Relaxed structures from a DFT study of the reaction C5HF6O2* + H2 → Hhfac + H* at a full inhibitor layer of hexafluoroacetylacetone (enol) (bound by Hhfac + OH* → C5HO2F6* + H2O; 2.7 per nm²) on amorphous Al2O3 with 7.2 OH per nm²

They can include metastable forms and reference structures, such as a clean host or a free molecule. Learned potentials proposed many of the starting structures, and made any amorphous part.

A slab (Al36C15F18H16O64), relaxed in r2SCAN+rVV10 with the first 52 atoms held:
149
Lattice="10.3634 0 0 -0.0736 10.699 0 0 0 30" pbc="T T F"
H 0.559 4.656 6
H 9.607 0.713 6.199
H 5.632 10.403 6.731
O 0.467 5.129 6.829
O 9.748 10.666 6.761
H 9.216 6.821 7.071
O 5.081 10.394 7.52
H 5.85 3.325 7.611
H 1.074 0.032 7.696
O 8.667 6.339 7.703
O 9.895 2.857 7.856
O 7.309 9.059 7.923
O 7.394 1.112 8.008
O 5.21 2.731 8.013
O 2.407 3.369 8.13
Al 9.449 4.684 8.081
Al 1.776 5.05 8.104
O 2.843 6.349 8.106
Al 8.641 10.293 8.097
O 1.708 0.529 8.281
Al 1.059 2.227 8.485
Al 5.694 1.061 8.626
O 7.882 4.029 8.639
O 9.609 8.793 8.656
Al 8.473 2.212 8.85
Al 5.698 9.097 8.78
Al 8.071 7.672 8.858
O 3.776 9.044 9.201
Al 3.864 3.176 9.336
O 0.419 4.942 9.326
O 9.387 0.712 9.424
Al 3.141 7.388 9.432
O 4.031 1.361 9.509
O 6.329 7.542 9.528
Al 2.936 10.63 9.5
O 5.972 10.427 9.972
Al 6.879 4.149 10.114
O 0.801 2.328 10.245
O 5.134 4.168 10.174
Al 10.305 8.272 10.16
O 1.593 7.613 10.329
O 9.011 7.104 10.36
O 7.605 2.534 10.503
O 2.728 4.054 10.619
Al 0.226 0.58 10.739
O 4.096 6.629 10.674
Al 0.954 4.024 10.781
O 1.936 10.629 10.955
O 7.274 5.504 11.122
Al 5.875 6.843 11.183
O 9.971 9.604 11.252
Al 4.009 4.947 11.604
Al 8.876 5.931 11.705
Al 5.925 10.144 11.653
O 10.057 4.555 11.936
Al 8.037 1.826 12.083
Al 1.983 7.282 12.077
O 9.756 1.315 12.218
O 6.365 8.431 12.171
O 4.422 10.54 12.521
O 6.985 0.523 12.558
O 2.472 5.659 12.561
O 5.234 5.973 12.619
O 0.282 7.499 12.733
Al 2.567 10.405 12.718
O 4.519 3.585 12.788
Al 10.1 9.184 12.907
O 2.742 8.536 13.045
O 7.652 3.138 13.17
O 2.306 1.459 13.265
O 8.676 6.014 13.492
O 0.87 10.27 13.591
Al 0.397 1.269 13.718
Al 3.531 2.543 13.781
Al 6.043 3.341 13.791
Al 9.641 4.368 13.787
Al 7.004 8.444 13.843
O 8.733 8.943 13.987
Al 5.265 0.176 14.132
O 0.231 2.914 14.341
Al 2.296 5.395 14.299
Al 5.18 6.113 14.328
O 5.077 1.891 14.494
O 0.597 5.465 14.54
Al 10.043 6.968 14.472
H 1.639 3.348 14.772
O 2.608 3.71 14.775
O 6.509 7.121 14.843
O 6.547 9.936 14.782
O 6.03 4.684 14.931
O 3.527 6.577 14.854
Al 2.833 8.333 14.903
O 3.65 10.05 14.863
O 9.307 0.975 15.053
O 1.032 8.029 15.222
O 8.693 4.18 15.335
Al 8.282 10.231 15.304
Al 7.606 5.611 15.47
H 3.299 10.574 15.637
Al 9.387 2.638 15.831
O 8.933 6.849 15.878
H 0.881 8.176 16.189
H 8.685 7.689 16.346
O 2.544 1.002 16.502
O 3.051 8.424 16.716
O 8.466 9.319 16.73
O 0.394 2.868 16.983
F 4.98 0.302 17.226
O 8.189 2.184 17.204
F 5.636 8.396 17.218
O 7.248 5.321 17.271
F 1.99 5.663 17.291
C 3.045 1.693 17.401
H 9.158 9.38 17.398
C 1.322 3.425 17.632
F 10.271 5.332 17.769
C 3.38 8.355 17.934
O 0.471 8.549 17.866
C 4.423 1.276 17.958
F 5.276 2.317 17.964
C 2.534 2.871 17.979
C 1.134 4.902 18.022
H 0.565 0.522 18.051
C 4.84 7.995 18.202
F 4.929 6.644 18.278
C 7.962 2.526 18.402
C 7.62 5.032 18.422
H 3.179 3.439 18.634
F 7.571 0.213 18.811
H 0.508 0.699 18.769
F 7.728 7.368 18.789
C 1.152 8.638 18.893
C 7.86 3.776 18.99
C 2.553 8.508 19.019
F 4.305 0.831 19.214
F 1.415 5.125 19.31
C 7.83 1.364 19.416
C 7.756 6.205 19.422
F 5.285 8.504 19.355
H 2.988 8.509 20.007
F 9.479 9.094 20.046
F 8.979 1.24 20.11
H 7.89 3.774 20.073
F 8.916 6.116 20.096
C 0.417 8.9 20.229
F 6.858 1.598 20.31
F 6.768 6.175 20.332
F 0.921 9.987 20.845
F 0.58 7.859 21.064

A slab (Al36C15F18H16O64), relaxed in r2SCAN+rVV10 with the first 52 atoms held:
149
Lattice="10.3634 0 0 -0.0736 10.699 0 0 0 30" pbc="T T F"
H 0.559 4.656 6
H 9.607 0.713 6.199
H 5.632 10.403 6.731
O 0.467 5.129 6.829
O 9.748 10.666 6.761
H 9.216 6.821 7.071
O 5.081 10.394 7.52
H 5.85 3.325 7.611
H 1.074 0.032 7.696
O 8.667 6.339 7.703
O 9.895 2.857 7.856
O 7.309 9.059 7.923
O 7.394 1.112 8.008
O 5.21 2.731 8.013
O 2.407 3.369 8.13
Al 9.449 4.684 8.081
Al 1.776 5.05 8.104
O 2.843 6.349 8.106
Al 8.641 10.293 8.097
O 1.708 0.529 8.281
Al 1.059 2.227 8.485
Al 5.694 1.061 8.626
O 7.882 4.029 8.639
O 9.609 8.793 8.656
Al 8.473 2.212 8.85
Al 5.698 9.097 8.78
Al 8.071 7.672 8.858
O 3.776 9.044 9.201
Al 3.864 3.176 9.336
O 0.419 4.942 9.326
O 9.387 0.712 9.424
Al 3.141 7.388 9.432
O 4.031 1.361 9.509
O 6.329 7.542 9.528
Al 2.936 10.63 9.5
O 5.972 10.427 9.972
Al 6.879 4.149 10.114
O 0.801 2.328 10.245
O 5.134 4.168 10.174
Al 10.305 8.272 10.16
O 1.593 7.613 10.329
O 9.011 7.104 10.36
O 7.605 2.534 10.503
O 2.728 4.054 10.619
Al 0.226 0.58 10.739
O 4.096 6.629 10.674
Al 0.954 4.024 10.781
O 1.936 10.629 10.955
O 7.274 5.504 11.122
Al 5.875 6.843 11.183
O 9.971 9.604 11.252
Al 4.009 4.947 11.604
Al 8.876 5.935 11.705
Al 5.926 10.133 11.651
O 10.055 4.558 11.932
Al 8.033 1.826 12.083
Al 1.981 7.287 12.082
O 9.752 1.313 12.21
O 6.381 8.426 12.179
O 4.421 10.523 12.517
O 6.965 0.532 12.561
O 2.474 5.666 12.562
O 5.234 5.981 12.626
O 0.277 7.493 12.727
Al 2.569 10.403 12.71
O 4.511 3.592 12.789
Al 10.102 9.177 12.907
O 2.732 8.541 13.062
O 7.655 3.149 13.158
O 2.317 1.452 13.27
O 8.665 6.019 13.49
O 0.873 10.268 13.585
Al 0.399 1.265 13.705
Al 3.538 2.539 13.796
Al 6.045 3.345 13.776
Al 9.642 4.368 13.777
Al 7.013 8.425 13.859
O 8.753 8.909 14.01
Al 5.303 0.179 14.108
O 0.242 2.913 14.323
Al 2.288 5.405 14.298
Al 5.174 6.116 14.338
O 5.1 1.891 14.462
O 0.587 5.469 14.532
Al 10.015 6.968 14.471
H 1.652 3.353 14.773
O 2.613 3.722 14.774
O 6.575 9.933 14.772
O 6.028 4.679 14.929
O 3.52 6.584 14.868
O 6.498 7.118 14.878
Al 2.826 8.341 14.926
O 3.723 10.015 14.898
O 9.307 0.971 15.014
O 1.009 8.016 15.226
O 8.71 4.17 15.324
Al 8.296 10.226 15.311
Al 7.597 5.577 15.49
H 3.439 10.563 15.677
Al 9.418 2.626 15.81
O 8.915 6.819 15.901
H 0.868 8.091 16.198
O 2.857 1.177 16.449
H 8.669 7.651 16.377
H 0.899 0.232 16.788
O 2.945 8.432 16.756
O 8.429 9.33 16.755
O 0.482 2.78 16.95
H 0.617 10.225 16.87
F 5.399 0.869 17.177
O 8.224 2.197 17.159
O 7.248 5.14 17.285
F 1.884 5.674 17.307
F 5.531 8.755 17.328
C 3.237 1.822 17.435
H 9.073 9.399 17.464
C 1.36 3.399 17.621
F 10.181 5.207 17.744
F 5.012 6.735 17.921
C 2.602 2.94 18.008
C 1.066 4.857 18.016
O 0.363 8.312 17.984
C 3.298 8.316 17.968
C 4.553 1.355 18.092
C 4.785 8.05 18.175
C 8.147 2.455 18.403
C 7.599 4.896 18.449
H 3.158 3.54 18.713
F 5.182 2.334 18.759
F 7.659 7.244 18.761
F 9.586 0.675 18.931
F 4.289 0.37 18.968
C 7.91 3.655 19.038
C 1.071 8.439 18.986
F 7.453 0.301 19.085
C 2.483 8.37 19.07
C 8.404 1.218 19.282
F 1.304 5.088 19.312
C 7.678 6.095 19.422
F 5.192 8.305 19.419
H 2.942 8.37 20.048
H 8.004 3.656 20.115
F 8.804 6.04 20.15
F 9.418 8.839 20.207
F 6.643 6.06 20.279
C 0.37 8.696 20.343
F 8.454 1.493 20.588
F 0.853 9.816 20.914
F 0.601 7.68 21.194

A slab (Al36C15F18H14O64), relaxed in r2SCAN+rVV10 with the first 52 atoms held:
147
Lattice="10.3634 0 0 -0.0736 10.699 0 0 0 30" pbc="T T F"
H 0.559 4.656 6
H 9.607 0.713 6.199
H 5.632 10.403 6.731
O 0.467 5.129 6.829
O 9.748 10.666 6.761
H 9.216 6.821 7.071
O 5.081 10.394 7.52
H 5.85 3.325 7.611
H 1.074 0.032 7.696
O 8.667 6.339 7.703
O 9.895 2.857 7.856
O 7.309 9.059 7.923
O 7.394 1.112 8.008
O 5.21 2.731 8.013
O 2.407 3.369 8.13
Al 9.449 4.684 8.081
Al 1.776 5.05 8.104
O 2.843 6.349 8.106
Al 8.641 10.293 8.097
O 1.708 0.529 8.281
Al 1.059 2.227 8.485
Al 5.694 1.061 8.626
O 7.882 4.029 8.639
O 9.609 8.793 8.656
Al 8.473 2.212 8.85
Al 5.698 9.097 8.78
Al 8.071 7.672 8.858
O 3.776 9.044 9.201
Al 3.864 3.176 9.336
O 0.419 4.942 9.326
O 9.387 0.712 9.424
Al 3.141 7.388 9.432
O 4.031 1.361 9.509
O 6.329 7.542 9.528
Al 2.936 10.63 9.5
O 5.972 10.427 9.972
Al 6.879 4.149 10.114
O 0.801 2.328 10.245
O 5.134 4.168 10.174
Al 10.305 8.272 10.16
O 1.593 7.613 10.329
O 9.011 7.104 10.36
O 7.605 2.534 10.503
O 2.728 4.054 10.619
Al 0.226 0.58 10.739
O 4.096 6.629 10.674
Al 0.954 4.024 10.781
O 1.936 10.629 10.955
O 7.274 5.504 11.122
Al 5.875 6.843 11.183
O 9.971 9.604 11.252
Al 4.009 4.947 11.604
Al 8.875 5.936 11.706
Al 5.926 10.141 11.655
O 10.06 4.563 11.937
Al 8.035 1.824 12.083
Al 1.982 7.282 12.079
O 9.757 1.32 12.211
O 6.367 8.426 12.173
O 4.422 10.534 12.526
O 6.993 0.514 12.554
O 2.472 5.658 12.563
O 5.233 5.974 12.621
O 0.284 7.501 12.735
Al 2.566 10.402 12.716
O 4.515 3.586 12.792
Al 10.099 9.182 12.907
O 2.743 8.535 13.05
O 7.64 3.129 13.171
O 2.307 1.458 13.267
O 8.678 6.029 13.492
O 0.872 10.27 13.582
Al 0.396 1.267 13.71
Al 3.529 2.543 13.783
Al 6.038 3.335 13.796
Al 9.662 4.389 13.785
Al 7.005 8.434 13.845
O 8.738 8.926 13.997
Al 5.258 0.17 14.138
O 0.236 2.919 14.331
Al 2.298 5.396 14.301
Al 5.177 6.111 14.331
O 5.07 1.886 14.495
O 0.601 5.485 14.546
Al 10.03 6.983 14.483
H 1.638 3.348 14.773
O 2.606 3.709 14.781
O 6.544 9.929 14.774
O 6.027 4.68 14.934
O 3.524 6.577 14.859
O 6.506 7.115 14.853
Al 2.828 8.333 14.908
O 3.651 10.046 14.878
O 9.31 0.966 15.015
O 1.019 8.048 15.227
O 8.71 4.194 15.317
Al 8.275 10.233 15.298
Al 7.6 5.597 15.479
H 3.304 10.556 15.664
Al 9.377 2.628 15.793
O 8.918 6.845 15.9
H 0.865 8.247 16.183
H 8.656 7.684 16.361
O 2.529 0.925 16.575
O 3.038 8.421 16.723
O 8.427 9.351 16.747
O 0.364 2.79 16.992
O 8.101 2.233 17.081
F 4.994 0.304 17.262
O 7.24 5.222 17.285
F 1.947 5.61 17.324
F 5.622 8.382 17.254
H 9.154 9.413 17.381
C 3.026 1.643 17.454
C 1.282 3.361 17.647
F 10.221 5.266 17.76
F 5.252 2.343 17.95
C 3.359 8.356 17.943
O 0.468 8.727 17.85
C 4.432 1.279 17.987
C 2.493 2.821 18.015
C 1.083 4.839 18.033
F 4.882 6.604 18.244
C 4.81 7.96 18.216
C 8.072 2.475 18.331
C 7.592 4.931 18.438
H 3.127 3.405 18.667
F 9.519 0.691 18.772
F 7.683 7.268 18.81
C 1.136 8.728 18.89
F 7.387 0.316 18.993
C 7.878 3.668 18.993
C 2.53 8.54 19.024
C 8.35 1.223 19.178
F 4.362 0.86 19.258
F 1.336 5.058 19.328
C 7.716 6.105 19.443
F 5.251 8.42 19.39
H 2.957 8.505 20.015
H 8.002 3.646 20.067
F 8.87 6.024 20.125
F 9.437 8.98 20.074
C 0.393 8.944 20.232
F 6.717 6.061 20.34
F 8.447 1.467 20.488
F 0.783 10.102 20.797
F 0.684 7.956 21.096

A slab (Al36C10F12H14O62), relaxed in r2SCAN+rVV10 with the first 52 atoms held:
134
Lattice="10.3634 0 0 -0.0736 10.699 0 0 0 30" pbc="T T F"
H 0.559 4.656 6
H 9.607 0.713 6.199
H 5.632 10.403 6.731
O 0.467 5.129 6.829
O 9.748 10.666 6.761
H 9.216 6.821 7.071
O 5.081 10.394 7.52
H 5.85 3.325 7.611
H 1.074 0.032 7.696
O 8.667 6.339 7.703
O 9.895 2.857 7.856
O 7.309 9.059 7.923
O 7.394 1.112 8.008
O 5.21 2.731 8.013
O 2.407 3.369 8.13
Al 9.449 4.684 8.081
Al 1.776 5.05 8.104
O 2.843 6.349 8.106
Al 8.641 10.293 8.097
O 1.708 0.529 8.281
Al 1.059 2.227 8.485
Al 5.694 1.061 8.626
O 7.882 4.029 8.639
O 9.609 8.793 8.656
Al 8.473 2.212 8.85
Al 5.698 9.097 8.78
Al 8.071 7.672 8.858
O 3.776 9.044 9.201
Al 3.864 3.176 9.336
O 0.419 4.942 9.326
O 9.387 0.712 9.424
Al 3.141 7.388 9.432
O 4.031 1.361 9.509
O 6.329 7.542 9.528
Al 2.936 10.63 9.5
O 5.972 10.427 9.972
Al 6.879 4.149 10.114
O 0.801 2.328 10.245
O 5.134 4.168 10.174
Al 10.305 8.272 10.16
O 1.593 7.613 10.329
O 9.011 7.104 10.36
O 7.605 2.534 10.503
O 2.728 4.054 10.619
Al 0.226 0.58 10.739
O 4.096 6.629 10.674
Al 0.954 4.024 10.781
O 1.936 10.629 10.955
O 7.274 5.504 11.122
Al 5.875 6.843 11.183
O 9.971 9.604 11.252
Al 4.009 4.947 11.604
Al 5.894 10.123 11.644
Al 8.88 5.927 11.714
O 10.072 4.562 11.953
Al 8.01 1.828 12.093
Al 2.001 7.297 12.085
O 9.732 1.317 12.199
O 6.378 8.43 12.168
O 4.395 10.536 12.515
O 6.892 0.554 12.578
O 2.483 5.668 12.558
O 5.24 5.986 12.628
O 0.31 7.51 12.733
Al 2.551 10.425 12.689
O 4.511 3.605 12.803
Al 10.113 9.185 12.907
O 2.76 8.563 13.057
O 7.624 3.129 13.176
O 2.313 1.461 13.279
O 8.696 6.044 13.499
O 0.88 10.287 13.565
Al 0.363 1.277 13.712
Al 3.532 2.549 13.791
Al 6.037 3.347 13.815
Al 9.698 4.399 13.83
Al 7.033 8.41 13.84
Al 5.375 0.218 14.049
O 8.77 8.892 14.006
Al 2.313 5.388 14.292
Al 5.192 6.109 14.343
O 0.238 2.915 14.372
O 5.075 1.896 14.487
Al 10.055 7.013 14.484
O 0.625 5.512 14.555
O 6.584 9.907 14.737
H 1.643 3.353 14.828
O 2.614 3.71 14.8
O 3.533 6.576 14.85
O 9.3 0.929 14.929
O 6.521 7.115 14.871
Al 2.88 8.331 14.903
O 3.846 9.979 14.943
O 6.031 4.683 14.958
O 1.07 8.077 15.221
O 8.706 4.207 15.327
Al 8.27 10.231 15.298
Al 7.626 5.616 15.487
Al 9.254 2.573 15.808
O 8.967 6.864 15.91
H 3.889 10.185 15.888
H 0.888 8.394 16.139
H 8.694 7.683 16.387
O 7.499 2.042 16.509
O 3.146 8.44 16.74
O 8.411 9.398 16.78
F 5.681 0.259 17.162
H 10.095 2.499 17.154
O 7.325 5.406 17.306
H 9.16 9.534 17.375
F 4.589 6.046 17.516
C 6.917 2.247 17.615
F 5.586 7.963 17.727
O 0.577 9.072 17.684
C 3.236 7.933 17.905
C 6.154 1.021 18.168
C 4.568 7.23 18.175
C 7.271 4.684 18.318
C 6.936 3.332 18.481
C 1.053 8.638 18.736
F 6.96 0.263 18.914
F 5.104 1.373 18.921
C 2.304 7.993 18.909
H 6.604 3.097 19.485
F 7.62 6.745 19.467
F 4.767 6.965 19.469
C 7.588 5.429 19.641
F 9.393 9.36 19.756
H 2.553 7.592 19.879
C 0.222 8.836 20.026
F 8.801 5.034 20.067
F 6.705 5.146 20.611
F 0.039 7.665 20.655
F 0.865 9.66 20.87
